Relaxed structures from a DFT study of an adlayer of NH2 on Co/Si-terminated CoSi(100)

They can include metastable forms and reference structures, such as a clean host or a free molecule. Learned potentials proposed many of the starting structures, and made any amorphous part.

A slab (Co48H16N8Si48), relaxed in rev-vdW-DF2 with the first 48 atoms held:
120
Lattice="12.4992 0 0 -3.1248 9.3744 0 0 0 25" pbc="T T F"
Co 0 2.219 6
Co 6.25 2.219 6
Co 3.125 5.344 6
Co 9.374 5.344 6
Co 0 8.469 6
Co 6.25 8.469 6
Si 0.983 0 6.055
Si 7.232 0 6.055
Si 4.107 3.125 6.055
Si 10.357 3.125 6.055
Si 0.983 6.25 6.055
Si 7.232 6.25 6.055
Si 4.687 0.58 6.874
Si 10.937 0.58 6.874
Co 2.468 1.562 6.929
Co 8.718 1.562 6.929
Si 1.562 3.704 6.874
Si 7.812 3.704 6.874
Co -0.657 4.687 6.929
Co 5.593 4.687 6.929
Si -1.562 6.829 6.874
Si 4.687 6.829 6.874
Co 2.468 7.812 6.929
Co 8.718 7.812 6.929
Co 4.687 2.468 8.21
Co 10.937 2.468 8.21
Co 1.562 5.593 8.21
Co 7.812 5.593 8.21
Co -1.562 8.718 8.21
Co 4.687 8.718 8.21
Si 0.58 1.562 8.264
Si 6.829 1.562 8.264
Si 3.704 4.687 8.264
Si 9.954 4.687 8.264
Si 0.58 7.812 8.264
Si 6.829 7.812 8.264
Co 5.344 0 9.139
Co 11.594 0 9.139
Si 3.125 0.983 9.084
Si 9.374 0.983 9.084
Co 2.219 3.125 9.139
Co 8.469 3.125 9.139
Si 0 4.107 9.084
Si 6.25 4.107 9.084
Co -0.906 6.25 9.139
Co 5.344 6.25 9.139
Si 3.125 7.232 9.084
Si 9.374 7.232 9.084
Co 0.027 2.231 10.422
Co 6.263 2.232 10.405
Co 9.393 5.348 10.432
Co 3.125 5.352 10.422
Co 0.013 8.481 10.38
Co 6.274 8.457 10.415
Si 4.105 3.127 10.474
Si 10.366 3.124 10.49
Si 7.236 6.243 10.487
Si 0.969 6.274 10.537
Si -2.135 9.351 10.498
Si 4.114 9.357 10.457
Si 4.686 0.541 11.308
Si 10.962 0.545 11.301
Co 8.742 1.502 11.324
Si 1.588 3.701 11.31
Si 7.839 3.688 11.295
Si -1.509 6.812 11.343
Si 4.68 6.791 11.33
Co 2.47 7.817 11.32
Co 2.473 1.516 11.352
Co -0.65 4.693 11.417
Co 5.581 4.687 11.381
Co 8.752 7.774 11.354
Co 4.703 2.475 12.547
Co 4.71 8.674 12.539
Co 10.949 2.447 12.571
Co 7.788 5.621 12.608
Co -1.516 8.662 12.613
Si 6.824 1.539 12.674
Co 1.589 5.644 12.652
Si 0.558 1.518 12.767
Si 3.683 4.669 12.772
Si 9.897 4.658 12.753
Si 6.806 7.789 12.754
Co 8.455 3.03 13.418
Co 2.221 3.074 13.446
Si 0.597 7.775 13.374
Si 3.245 0.89 13.484
Si 9.48 0.868 13.543
Si 0.13 3.943 13.517
Si 6.37 3.915 13.479
Si 3.079 7.23 13.507
Co 8.447 9.316 13.467
Co 2.27 9.352 13.503
Si 9.413 7.118 13.565
Co -0.996 6.173 13.675
Co 5.298 6.218 13.692
N 8.653 1.589 14.984
N 2.559 1.668 14.988
N -0.793 4.554 14.959
N 5.777 4.704 14.994
N 3.987 6.918 15.043
N -0.063 7.322 15.049
N 8.723 7.965 15.035
H 10.849 4.048 15.207
H 7.77 1.152 15.314
N 5.767 0.363 15.389
H 1.698 1.3 15.402
H 4.95 4.325 15.467
H 7.861 7.61 15.456
H 4.186 7.798 15.536
H 5.487 1.328 15.614
H -0.605 8.027 15.554
H 3.228 1.925 15.718
H 6.511 4.932 15.669
H 3.679 6.189 15.694
H 0.551 6.815 15.693
H 9.246 1.847 15.776
H -0.264 4.801 15.802
H 9.379 8.25 15.767
H 2.101 9.152 16.039

A slab (Co48H16N8Si48), relaxed in rev-vdW-DF2 with the first 48 atoms held:
120
Lattice="12.4992 0 0 -3.1248 9.3744 0 0 0 25" pbc="T T F"
Co 0 2.219 6
Co 6.25 2.219 6
Co 3.125 5.344 6
Co 9.374 5.344 6
Co 0 8.469 6
Co 6.25 8.469 6
Si 0.983 0 6.055
Si 7.232 0 6.055
Si 4.107 3.125 6.055
Si 10.357 3.125 6.055
Si 0.983 6.25 6.055
Si 7.232 6.25 6.055
Si 4.687 0.58 6.874
Si 10.937 0.58 6.874
Co 2.468 1.562 6.929
Co 8.718 1.562 6.929
Si 1.562 3.704 6.874
Si 7.812 3.704 6.874
Co -0.657 4.687 6.929
Co 5.593 4.687 6.929
Si -1.562 6.829 6.874
Si 4.687 6.829 6.874
Co 2.468 7.812 6.929
Co 8.718 7.812 6.929
Co 4.687 2.468 8.21
Co 10.937 2.468 8.21
Co 1.562 5.593 8.21
Co 7.812 5.593 8.21
Co -1.562 8.718 8.21
Co 4.687 8.718 8.21
Si 0.58 1.562 8.264
Si 6.829 1.562 8.264
Si 3.704 4.687 8.264
Si 9.954 4.687 8.264
Si 0.58 7.812 8.264
Si 6.829 7.812 8.264
Co 5.344 0 9.139
Co 11.594 0 9.139
Si 3.125 0.983 9.084
Si 9.374 0.983 9.084
Co 2.219 3.125 9.139
Co 8.469 3.125 9.139
Si 0 4.107 9.084
Si 6.25 4.107 9.084
Co -0.906 6.25 9.139
Co 5.344 6.25 9.139
Si 3.125 7.232 9.084
Si 9.374 7.232 9.084
Co 0.031 2.23 10.414
Co 6.267 2.248 10.379
Co 3.131 5.344 10.423
Co 9.388 5.348 10.43
Co 0.016 8.482 10.378
Co 6.253 8.455 10.427
Si 7.228 0.018 10.5
Si 4.114 3.118 10.484
Si 10.362 3.124 10.48
Si 7.231 6.239 10.485
Si 0.972 6.269 10.533
Si -2.134 9.352 10.493
Si 10.946 0.538 11.296
Si 4.709 0.551 11.29
Co 2.479 1.521 11.345
Co 8.73 1.513 11.333
Si 1.591 3.695 11.306
Si 7.834 3.659 11.31
Si -1.509 6.813 11.336
Si 4.677 6.798 11.342
Co 2.473 7.802 11.309
Co 8.745 7.772 11.344
Co -0.646 4.691 11.403
Co 5.585 4.674 11.386
Co 10.961 2.44 12.536
Co 4.729 2.434 12.564
Co 1.588 5.623 12.648
Co 7.791 5.627 12.6
Co -1.537 8.659 12.605
Co 4.712 8.711 12.587
Si 9.907 4.68 12.728
Si 0.559 1.513 12.758
Si 3.689 4.643 12.772
Si 6.803 7.79 12.759
Si 6.843 1.494 13.25
Co 8.523 3.035 13.417
Co 2.219 3.059 13.449
Si 0.563 7.742 13.382
Co 2.19 9.285 13.406
Si 3.212 0.86 13.469
Si 0.125 3.932 13.511
Si 6.402 3.913 13.451
Si 3.071 7.212 13.498
Co 8.452 9.309 13.455
Si 9.496 0.892 13.565
Si 9.408 7.119 13.559
Co -1.007 6.156 13.674
Co 5.297 6.19 13.674
N -0.824 4.532 14.946
N 6.186 0.878 14.957
N 2.545 1.647 14.986
N 5.839 4.695 14.982
N 3.955 6.805 15.037
N 8.723 7.963 15.035
N 9.081 1.839 15.096
N -0.087 7.293 15.06
H 10.798 4.051 15.174
H 1.683 1.282 15.402
H 5.59 1.51 15.5
H 5.026 4.315 15.479
H 7.859 7.605 15.453
H 6.733 0.288 15.589
H 6.591 4.935 15.634
H 3.61 6.03 15.614
H 4.274 7.58 15.624
H -0.621 8.003 15.566
H 8.282 1.619 15.696
H 3.202 1.932 15.716
H 9.905 2.06 15.661
H 0.541 6.796 15.7
H -0.315 4.781 15.799
H 9.379 8.242 15.768

A slab (Co48H16N8Si48), relaxed in rev-vdW-DF2 with the first 48 atoms held:
120
Lattice="12.4992 0 0 -3.1248 9.3744 0 0 0 25" pbc="T T F"
Co 0 2.219 6
Co 6.25 2.219 6
Co 3.125 5.344 6
Co 9.374 5.344 6
Co 0 8.469 6
Co 6.25 8.469 6
Si 0.983 0 6.055
Si 7.232 0 6.055
Si 4.107 3.125 6.055
Si 10.357 3.125 6.055
Si 0.983 6.25 6.055
Si 7.232 6.25 6.055
Si 4.687 0.58 6.874
Si 10.937 0.58 6.874
Co 2.468 1.562 6.929
Co 8.718 1.562 6.929
Si 1.562 3.704 6.874
Si 7.812 3.704 6.874
Co -0.657 4.687 6.929
Co 5.593 4.687 6.929
Si -1.562 6.829 6.874
Si 4.687 6.829 6.874
Co 2.468 7.812 6.929
Co 8.718 7.812 6.929
Co 4.687 2.468 8.21
Co 10.937 2.468 8.21
Co 1.562 5.593 8.21
Co 7.812 5.593 8.21
Co -1.562 8.718 8.21
Co 4.687 8.718 8.21
Si 0.58 1.562 8.264
Si 6.829 1.562 8.264
Si 3.704 4.687 8.264
Si 9.954 4.687 8.264
Si 0.58 7.812 8.264
Si 6.829 7.812 8.264
Co 5.344 0 9.139
Co 11.594 0 9.139
Si 3.125 0.983 9.084
Si 9.374 0.983 9.084
Co 2.219 3.125 9.139
Co 8.469 3.125 9.139
Si 0 4.107 9.084
Si 6.25 4.107 9.084
Co -0.906 6.25 9.139
Co 5.344 6.25 9.139
Si 3.125 7.232 9.084
Si 9.374 7.232 9.084
Co 0.001 2.208 10.417
Co 6.254 2.207 10.412
Co 9.396 5.345 10.414
Co 3.15 5.363 10.414
Co -0.005 8.458 10.436
Co 6.241 8.464 10.427
Si 4.11 3.109 10.466
Si 10.355 3.103 10.479
Si 7.243 6.244 10.471
Si 0.988 6.251 10.48
Si -2.153 9.366 10.526
Si 4.104 9.369 10.52
Co 2.486 1.523 11.324
Co 8.737 1.535 11.321
Si 1.573 3.674 11.255
Si 7.837 3.676 11.297
Co -0.636 4.639 11.322
Co 5.624 4.639 11.313
Si -1.541 6.809 11.308
Si 4.727 6.815 11.297
Si 10.899 0.545 11.352
Si 4.64 0.551 11.355
Co 2.473 7.824 11.415
Co 8.754 7.785 11.35
Co 4.728 2.472 12.562
Co 10.966 2.477 12.592
Co 1.588 5.56 12.562
Co 7.834 5.604 12.566
Si 0.569 1.576 12.745
Si 6.845 1.561 12.715
Si 3.72 4.652 12.731
Si 9.936 4.652 12.731
Si 0.556 7.758 12.701
Si 6.824 7.782 12.682
Co -1.619 8.691 12.711
Co 4.626 8.676 12.701
Co 2.205 3.119 13.378
Co 8.466 3.052 13.438
Co -0.915 6.175 13.424
Co 5.359 6.161 13.412
Si 0.094 3.999 13.515
Si 6.384 4.006 13.52
Si 3.235 6.995 13.484
Si 9.448 7.064 13.531
Co 8.384 9.36 13.508
Co 2.128 9.368 13.648
Si 3.283 1.24 13.909
Si 9.691 1.211 14.081
N 5.262 9.359 14.533
N -1.006 9.371 14.561
N 2.502 7.78 14.946
H 7.584 0.377 15.046
N 5.67 4.818 15.004
N -0.522 4.871 15.01
N 8.707 7.907 14.984
H 5.619 8.544 15.047
H 1.333 0.408 15.08
H -0.623 8.563 15.069
N 4.586 1.055 15.21
N 9.181 2.442 15.347
H 1.648 7.347 15.312
H 5.141 1.893 15.402
H 4.803 4.471 15.425
H 7.858 7.487 15.372
H -1.353 4.569 15.522
H 9.882 3.081 15.718
H 0.211 5.134 15.673
H 6.336 5.102 15.728
H 3.141 7.997 15.718
H 9.34 8.153 15.752
H 4.434 0.512 16.066
H 8.514 2.206 16.084

A slab (Co48H16N8Si48), relaxed in rev-vdW-DF2 with the first 48 atoms held:
120
Lattice="12.4992 0 0 -3.1248 9.3744 0 0 0 25" pbc="T T F"
Co 0 2.219 6
Co 6.25 2.219 6
Co 3.125 5.344 6
Co 9.374 5.344 6
Co 0 8.469 6
Co 6.25 8.469 6
Si 0.983 0 6.055
Si 7.232 0 6.055
Si 4.107 3.125 6.055
Si 10.357 3.125 6.055
Si 0.983 6.25 6.055
Si 7.232 6.25 6.055
Si 4.687 0.58 6.874
Si 10.937 0.58 6.874
Co 2.468 1.562 6.929
Co 8.718 1.562 6.929
Si 1.562 3.704 6.874
Si 7.812 3.704 6.874
Co -0.657 4.687 6.929
Co 5.593 4.687 6.929
Si -1.562 6.829 6.874
Si 4.687 6.829 6.874
Co 2.468 7.812 6.929
Co 8.718 7.812 6.929
Co 4.687 2.468 8.21
Co 10.937 2.468 8.21
Co 1.562 5.593 8.21
Co 7.812 5.593 8.21
Co -1.562 8.718 8.21
Co 4.687 8.718 8.21
Si 0.58 1.562 8.264
Si 6.829 1.562 8.264
Si 3.704 4.687 8.264
Si 9.954 4.687 8.264
Si 0.58 7.812 8.264
Si 6.829 7.812 8.264
Co 5.344 0 9.139
Co 11.594 0 9.139
Si 3.125 0.983 9.084
Si 9.374 0.983 9.084
Co 2.219 3.125 9.139
Co 8.469 3.125 9.139
Si 0 4.107 9.084
Si 6.25 4.107 9.084
Co -0.906 6.25 9.139
Co 5.344 6.25 9.139
Si 3.125 7.232 9.084
Si 9.374 7.232 9.084
Co 0.022 2.225 10.426
Co 6.255 2.229 10.414
Co 3.13 5.348 10.419
Co 9.406 5.339 10.42
Co 0.019 8.48 10.395
Co 6.271 8.479 10.404
Si 7.226 0.006 10.466
Si 4.099 3.123 10.502
Si 10.364 3.129 10.485
Si 7.244 6.236 10.45
Si 0.982 6.259 10.535
Si -2.128 9.358 10.49
Si 4.701 0.546 11.317
Si 10.971 0.56 11.288
Si 1.593 3.702 11.311
Si 7.807 3.666 11.324
Co 5.577 4.697 11.326
Si -1.512 6.805 11.332
Si 4.681 6.812 11.302
Co 8.751 7.76 11.33
Co 2.488 1.518 11.365
Co 8.705 1.561 11.366
Co -0.637 4.685 11.404
Co 2.47 7.781 11.364
Co 7.824 5.552 12.531
Co 4.713 8.727 12.53
Co 4.719 2.503 12.611
Co 10.916 2.464 12.582
Co -1.539 8.665 12.595
Si 9.914 4.647 12.74
Co 1.618 5.625 12.664
Si 6.814 7.778 12.664
Si 0.542 1.512 12.763
Si 6.821 1.562 12.753
Si 3.725 4.684 12.92
Si 0.567 7.768 13.194
Co 2.2 3.074 13.445
Co 8.455 9.273 13.433
Si 9.492 0.787 13.469
Si 3.254 0.889 13.518
Si 0.121 3.947 13.519
Si 6.195 4.095 13.512
Co 5.39 6.208 13.522
Si 9.4 7.094 13.548
Si 3.262 7.175 13.544
Co 2.25 9.351 13.451
Co -1 6.166 13.637
Co 8.424 3.079 13.681
N -0.036 7.336 14.939
N 8.912 1.568 14.993
N 2.539 1.696 14.996
N 7.108 3.755 15.036
N -0.782 4.574 14.97
N 8.596 7.843 14.991
N 2.837 8.136 15.05
H 10.858 4.082 15.239
H 7.709 7.405 15.317
H 1.681 1.341 15.43
N 5.778 6.511 15.4
H -0.586 8.032 15.448
H 8.078 1.207 15.468
H 7.333 4.619 15.544
H 0.507 6.756 15.585
H 3.652 8.434 15.59
H 9.651 1.773 15.672
H 3.206 2.013 15.704
H 6.788 3.021 15.675
H 5.382 7.392 15.748
H 2.078 7.879 15.682
H -0.235 4.819 15.801
H 9.18 8.107 15.787
H 5.401 5.793 16.031

A slab (Co48H20N10Si48), relaxed in rev-vdW-DF2 with the first 48 atoms held:
126
Lattice="12.4992 0 0 -3.1248 9.3744 0 0 0 25" pbc="T T F"
Co 0 2.219 6
Co 6.25 2.219 6
Co 3.125 5.344 6
Co 9.374 5.344 6
Co 0 8.469 6
Co 6.25 8.469 6
Si 0.983 0 6.055
Si 7.232 0 6.055
Si 4.107 3.125 6.055
Si 10.357 3.125 6.055
Si 0.983 6.25 6.055
Si 7.232 6.25 6.055
Si 4.687 0.58 6.874
Si 10.937 0.58 6.874
Co 2.468 1.562 6.929
Co 8.718 1.562 6.929
Si 1.562 3.704 6.874
Si 7.812 3.704 6.874
Co -0.657 4.687 6.929
Co 5.593 4.687 6.929
Si -1.562 6.829 6.874
Si 4.687 6.829 6.874
Co 2.468 7.812 6.929
Co 8.718 7.812 6.929
Co 4.687 2.468 8.21
Co 10.937 2.468 8.21
Co 1.562 5.593 8.21
Co 7.812 5.593 8.21
Co -1.562 8.718 8.21
Co 4.687 8.718 8.21
Si 0.58 1.562 8.264
Si 6.829 1.562 8.264
Si 3.704 4.687 8.264
Si 9.954 4.687 8.264
Si 0.58 7.812 8.264
Si 6.829 7.812 8.264
Co 5.344 0 9.139
Co 11.594 0 9.139
Si 3.125 0.983 9.084
Si 9.374 0.983 9.084
Co 2.219 3.125 9.139
Co 8.469 3.125 9.139
Si 0 4.107 9.084
Si 6.25 4.107 9.084
Co -0.906 6.25 9.139
Co 5.344 6.25 9.139
Si 3.125 7.232 9.084
Si 9.374 7.232 9.084
Co -0.004 2.227 10.408
Co 6.256 2.215 10.404
Co 3.137 5.342 10.418
Co 9.38 5.349 10.422
Co -0.008 8.454 10.426
Co 6.246 8.451 10.43
Si 4.104 3.106 10.477
Si 10.351 3.111 10.482
Si 0.993 6.226 10.481
Si 7.236 6.232 10.516
Si -2.146 9.373 10.498
Si 4.105 9.356 10.516
Si 4.657 0.534 11.338
Si 10.883 0.538 11.344
Co 2.487 1.524 11.305
Co 8.716 1.534 11.292
Si 1.566 3.674 11.317
Si 7.84 3.686 11.291
Co 5.625 4.635 11.336
Co -0.636 4.653 11.327
Si -1.538 6.785 11.321
Si 4.714 6.8 11.315
Co 2.52 7.771 11.348
Co 8.768 7.774 11.347
Co 10.943 2.432 12.576
Co 4.725 2.456 12.568
Co 1.561 5.584 12.602
Si 0.59 7.76 12.643
Si 6.833 1.526 12.712
Si 0.579 1.605 12.698
Si 3.677 4.651 12.718
Co 7.837 5.562 12.678
Si 6.831 7.792 12.696
Co -1.557 8.688 12.653
Co 4.638 8.669 12.699
Si 10.04 4.609 12.761
Co 2.267 3.025 13.403
Co 8.461 3.052 13.397
Co 5.298 6.175 13.436
Co 8.488 9.277 13.419
Si 6.339 3.937 13.486
Co -0.89 6.115 13.508
Si 9.473 7.171 13.508
Co 2.156 9.33 13.492
Si 3.178 7.064 13.568
Si 0.116 3.957 13.734
Si 3.464 1.173 14.061
Si 9.779 1.351 14.255
N 8.513 0.032 14.495
N -0.933 9.32 14.482
N 8.427 6.204 14.627
H 1.364 0.307 14.976
H 7.69 0.391 15
N 5.701 4.801 14.974
N 2.387 7.908 14.986
H -0.618 8.451 14.983
H 5.733 8.579 15.002
H 7.671 6.684 15.128
N 11.15 0.641 15.242
H 8.832 5.428 15.16
N 2.93 2.401 15.318
N 8.987 2.625 15.347
H 1.493 7.544 15.345
H 4.849 4.479 15.434
N -0.653 6.613 15.373
H 11.764 1.423 15.538
N -0.142 3.491 15.489
H 3.627 3.022 15.726
H 6.392 5.047 15.687
H 9.635 3.279 15.791
H 2.981 8.186 15.772
H -0.824 4.104 15.95
H -0.003 5.989 15.862
H 10.943 0.033 16.039
H 2.27 2.111 16.045
H 8.258 2.369 16.017
H 0.737 3.599 16.007
H -1.482 6.671 15.975

A slab (Co48H20N10Si48), relaxed in rev-vdW-DF2 with the first 48 atoms held:
126
Lattice="12.4992 0 0 -3.1248 9.3744 0 0 0 25" pbc="T T F"
Co 0 2.219 6
Co 6.25 2.219 6
Co 3.125 5.344 6
Co 9.374 5.344 6
Co 0 8.469 6
Co 6.25 8.469 6
Si 0.983 0 6.055
Si 7.232 0 6.055
Si 4.107 3.125 6.055
Si 10.357 3.125 6.055
Si 0.983 6.25 6.055
Si 7.232 6.25 6.055
Si 4.687 0.58 6.874
Si 10.937 0.58 6.874
Co 2.468 1.562 6.929
Co 8.718 1.562 6.929
Si 1.562 3.704 6.874
Si 7.812 3.704 6.874
Co -0.657 4.687 6.929
Co 5.593 4.687 6.929
Si -1.562 6.829 6.874
Si 4.687 6.829 6.874
Co 2.468 7.812 6.929
Co 8.718 7.812 6.929
Co 4.687 2.468 8.21
Co 10.937 2.468 8.21
Co 1.562 5.593 8.21
Co 7.812 5.593 8.21
Co -1.562 8.718 8.21
Co 4.687 8.718 8.21
Si 0.58 1.562 8.264
Si 6.829 1.562 8.264
Si 3.704 4.687 8.264
Si 9.954 4.687 8.264
Si 0.58 7.812 8.264
Si 6.829 7.812 8.264
Co 5.344 0 9.139
Co 11.594 0 9.139
Si 3.125 0.983 9.084
Si 9.374 0.983 9.084
Co 2.219 3.125 9.139
Co 8.469 3.125 9.139
Si 0 4.107 9.084
Si 6.25 4.107 9.084
Co -0.906 6.25 9.139
Co 5.344 6.25 9.139
Si 3.125 7.232 9.084
Si 9.374 7.232 9.084
Co -0.016 2.213 10.421
Co 6.252 2.206 10.406
Co 3.149 5.367 10.418
Co 9.412 5.359 10.411
Co -0.001 8.452 10.429
Co 6.248 8.462 10.435
Si 4.105 3.111 10.467
Si 10.352 3.108 10.499
Si 0.996 6.238 10.486
Si 7.247 6.248 10.466
Si -2.156 9.372 10.507
Si 4.108 9.364 10.521
Si 4.651 0.547 11.345
Co 2.489 1.513 11.309
Co 8.718 1.543 11.308
Si 1.552 3.676 11.263
Si 7.834 3.689 11.268
Co -0.645 4.649 11.35
Co 5.616 4.652 11.301
Si -1.515 6.799 11.299
Si 4.73 6.823 11.307
Si 10.877 0.526 11.387
Co 2.5 7.817 11.418
Co 8.734 7.806 11.381
Co 7.855 5.584 12.545
Co 10.916 2.389 12.615
Co 4.727 2.461 12.556
Co 1.591 5.544 12.586
Si 0.576 1.622 12.708
Si 6.841 1.551 12.711
Si 3.725 4.656 12.737
Si 6.832 7.749 12.709
Si 0.575 7.753 12.655
Co -1.573 8.689 12.653
Co 4.654 8.692 12.723
Si 10.012 4.609 12.838
Co 2.238 3.102 13.346
Co 8.415 3.107 13.404
Co 5.36 6.163 13.426
Si 9.51 6.987 13.414
Si 6.341 4.013 13.472
Co -0.853 6.122 13.489
Si 3.238 7.001 13.511
Co 8.468 9.317 13.644
Co 2.125 9.352 13.641
Si 0.1 4.004 13.713
Si 3.253 1.191 13.882
Si 9.607 1.469 14.316
N -1.023 9.318 14.517
N 8.469 0.053 14.554
N 8.852 7.729 14.917
N 2.453 7.783 14.942
H 1.311 0.363 15.022
N 5.699 4.79 15.002
H -0.69 8.456 15.026
H 5.75 8.61 15.03
H 7.63 0.338 15.076
N 4.548 1.025 15.195
N 11.052 0.947 15.258
H 8.003 7.299 15.296
H 1.561 7.408 15.291
H 5.079 1.873 15.404
N 8.788 2.716 15.402
H 4.836 4.456 15.441
N -0.624 6.617 15.386
H 11.632 1.798 15.469
N -0.064 3.499 15.468
H 6.386 5.06 15.71
H 3.061 8.024 15.732
H 9.507 7.967 15.67
H 9.362 3.44 15.839
H 0.119 6.049 15.811
H 0.857 3.269 15.861
H 4.381 0.469 16.041
H 7.985 2.504 15.996
H -1.445 6.437 15.979
H 10.911 0.385 16.106
H -0.499 4.207 16.069

A slab (Co48H20N10Si48), relaxed in rev-vdW-DF2 with the first 48 atoms held:
126
Lattice="12.4992 0 0 -3.1248 9.3744 0 0 0 25" pbc="T T F"
Co 0 2.219 6
Co 6.25 2.219 6
Co 3.125 5.344 6
Co 9.374 5.344 6
Co 0 8.469 6
Co 6.25 8.469 6
Si 0.983 0 6.055
Si 7.232 0 6.055
Si 4.107 3.125 6.055
Si 10.357 3.125 6.055
Si 0.983 6.25 6.055
Si 7.232 6.25 6.055
Si 4.687 0.58 6.874
Si 10.937 0.58 6.874
Co 2.468 1.562 6.929
Co 8.718 1.562 6.929
Si 1.562 3.704 6.874
Si 7.812 3.704 6.874
Co -0.657 4.687 6.929
Co 5.593 4.687 6.929
Si -1.562 6.829 6.874
Si 4.687 6.829 6.874
Co 2.468 7.812 6.929
Co 8.718 7.812 6.929
Co 4.687 2.468 8.21
Co 10.937 2.468 8.21
Co 1.562 5.593 8.21
Co 7.812 5.593 8.21
Co -1.562 8.718 8.21
Co 4.687 8.718 8.21
Si 0.58 1.562 8.264
Si 6.829 1.562 8.264
Si 3.704 4.687 8.264
Si 9.954 4.687 8.264
Si 0.58 7.812 8.264
Si 6.829 7.812 8.264
Co 5.344 0 9.139
Co 11.594 0 9.139
Si 3.125 0.983 9.084
Si 9.374 0.983 9.084
Co 2.219 3.125 9.139
Co 8.469 3.125 9.139
Si 0 4.107 9.084
Si 6.25 4.107 9.084
Co -0.906 6.25 9.139
Co 5.344 6.25 9.139
Si 3.125 7.232 9.084
Si 9.374 7.232 9.084
Co 0.003 2.209 10.412
Co 6.253 2.235 10.401
Co 3.152 5.344 10.417
Co 9.364 5.341 10.426
Co -0.01 8.453 10.428
Co 6.245 8.452 10.426
Si 4.106 3.125 10.476
Si 10.352 3.091 10.483
Si 0.992 6.234 10.474
Si 7.233 6.224 10.526
Si -2.143 9.358 10.514
Si 4.101 9.372 10.5
Si 4.645 0.536 11.335
Si 10.895 0.538 11.343
Co 2.48 1.532 11.311
Co 8.729 1.525 11.287
Si 1.594 3.675 11.299
Si 7.818 3.678 11.312
Co -0.625 4.622 11.316
Si -1.542 6.784 11.315
Si 4.707 6.812 11.307
Co 2.503 7.788 11.334
Co 5.611 4.672 11.367
Co 8.78 7.757 11.369
Co 4.706 2.45 12.543
Co 10.978 2.439 12.606
Co 1.585 5.599 12.576
Si 0.6 1.538 12.712
Si 6.824 1.58 12.703
Si 9.969 4.639 12.671
Co 7.753 5.524 12.741
Si 0.581 7.756 12.681
Si 6.828 7.791 12.656
Co -1.574 8.661 12.693
Co 4.651 8.695 12.657
Si 3.718 4.641 12.821
Co 2.229 3.042 13.425
Co 8.509 3.034 13.376
Co -0.946 6.154 13.448
Co 8.474 9.235 13.415
Si 0.126 3.965 13.515
Co 5.282 6.161 13.496
Si 3.173 7.104 13.482
Co 2.161 9.369 13.486
Si 9.45 7.139 13.62
Si 6.259 3.921 13.66
Si 3.473 1.227 14.087
Si 9.818 1.306 14.243
N 8.538 0 14.457
N -0.929 9.362 14.53
N 8.314 6.151 14.629
H 1.372 0.334 15.039
H 7.716 0.372 14.954
N -0.504 4.846 15
N 2.489 7.94 14.963
H -0.573 8.54 15.034
H 5.75 8.547 14.976
H 8.71 5.358 15.143
H 7.464 6.516 15.107
N 11.12 0.49 15.272
N 3.011 2.496 15.309
N 9.016 2.565 15.335
N 5.923 3.557 15.413
N 5.455 6.472 15.395
H 1.653 7.525 15.382
H -1.299 4.498 15.538
H 5.937 2.539 15.55
H 3.745 3.16 15.589
H 0.233 5.152 15.642
H 11.821 1.124 15.664
H 3.121 8.231 15.714
H 9.632 3.23 15.806
H 4.729 7.038 15.848
H 5.389 5.571 15.884
H 8.273 2.298 15.987
H 7.729 9.173 15.98
H 2.38 2.299 16.088
H 6.61 3.964 16.058
